Relaxed surfaces of TaSe (P-6m2)

Miller indices refer to the conventional cell with roughly a = 3.4 Å, c = 3.5 Å. A slab's termination, or an adsorbate's site, needn't be the most stable one. Unless it was free, the lattice is the bulk crystal's, which may come from another functional.

A (10-11) slab (8 Se and 8 Ta atoms), relaxed in RPBE with the first 4 atoms held:
16
Lattice="3.4229 0 0 0 9.2714 0 0 0 24.0162" pbc="T T F"
Se 1.711 3.479 11.628
Se 0 8.114 11.628
Ta 1.711 0.845 12.008
Ta 0 5.48 12.008
Se 1.711 1.01 7.377
Ta 0 8.113 7.789
Se 0 5.598 9.09
Ta 0 0.726 9.459
Ta 1.711 7.437 9.814
Se 1.711 6.205 13.8
Se 0 1.577 14.049
Ta 1.711 3.636 14.223
Ta 0 8.201 14.327
Se 0 4.129 16.32
Ta 1.711 6.159 16.262
Se 1.711 8.7 16.275

A (10-11) slab with CO added as an adsorbate (1 C, 1 O, 16 Se and 16 Ta atoms), relaxed in RPBE with the first 18 atoms held:
34
Lattice="6.8457 0 0 0 9.2714 0 0 0 24.0162" pbc="T T F"
Se 1.711 1.01 6.127
Se 5.134 1.01 6.127
Ta 0 8.113 6.539
Ta 3.423 8.113 6.539
Se 0 5.598 7.84
Se 3.423 5.598 7.84
Ta 0 0.726 8.209
Ta 3.423 0.726 8.209
Ta 1.711 7.437 8.564
Ta 5.134 7.437 8.564
Se 1.711 3.479 10.378
Se 5.134 3.479 10.378
Se 0 8.114 10.378
Se 3.423 8.114 10.378
Ta 1.711 0.845 10.758
Ta 5.134 0.845 10.758
Ta 0 5.48 10.758
Ta 3.423 5.48 10.758
Se 1.72 6.213 12.566
Se 5.115 6.214 12.581
Se 6.837 1.579 12.732
Se 3.414 1.604 12.818
Ta 5.106 3.647 12.977
Ta 1.727 3.652 12.988
Ta 3.411 8.239 13.045
Ta 0.015 8.219 13.061
Se 0.004 3.787 14.971
Se 1.723 8.716 14.984
Se 5.129 8.705 14.972
Se 3.429 4.25 15.116
Ta 1.402 6.142 15.156
Ta 5.456 6.148 15.159
C 0.156 6.3 16.718
O 5.869 6.246 17.289

A (10-11) slab (16 Se and 16 Ta atoms), relaxed in RPBE with the first 18 atoms held:
32
Lattice="6.8457 0 0 0 9.2714 0 0 0 24.0162" pbc="T T F"
Se 1.711 1.01 6.127
Se 5.134 1.01 6.127
Ta 0 8.113 6.539
Ta 3.423 8.113 6.539
Se 0 5.598 7.84
Se 3.423 5.598 7.84
Ta 0 0.726 8.209
Ta 3.423 0.726 8.209
Ta 1.711 7.437 8.564
Ta 5.134 7.437 8.564
Se 1.711 3.479 10.378
Se 5.134 3.479 10.378
Se 0 8.114 10.378
Se 3.423 8.114 10.378
Ta 1.711 0.845 10.758
Ta 5.134 0.845 10.758
Ta 0 5.48 10.758
Ta 3.423 5.48 10.758
Se 1.73 6.219 12.553
Se 5.116 6.219 12.553
Se 0 1.545 12.776
Se 3.423 1.619 12.814
Ta 1.634 3.646 12.999
Ta 5.212 3.646 12.999
Ta 3.423 8.242 13.033
Ta 0 8.177 13.086
Ta 1.361 6.089 14.997
Ta 5.484 6.089 14.998
Se 1.724 8.634 15.04
Se 5.122 8.634 15.041
Se 3.423 4.264 15.064
Se 0 3.778 15.163
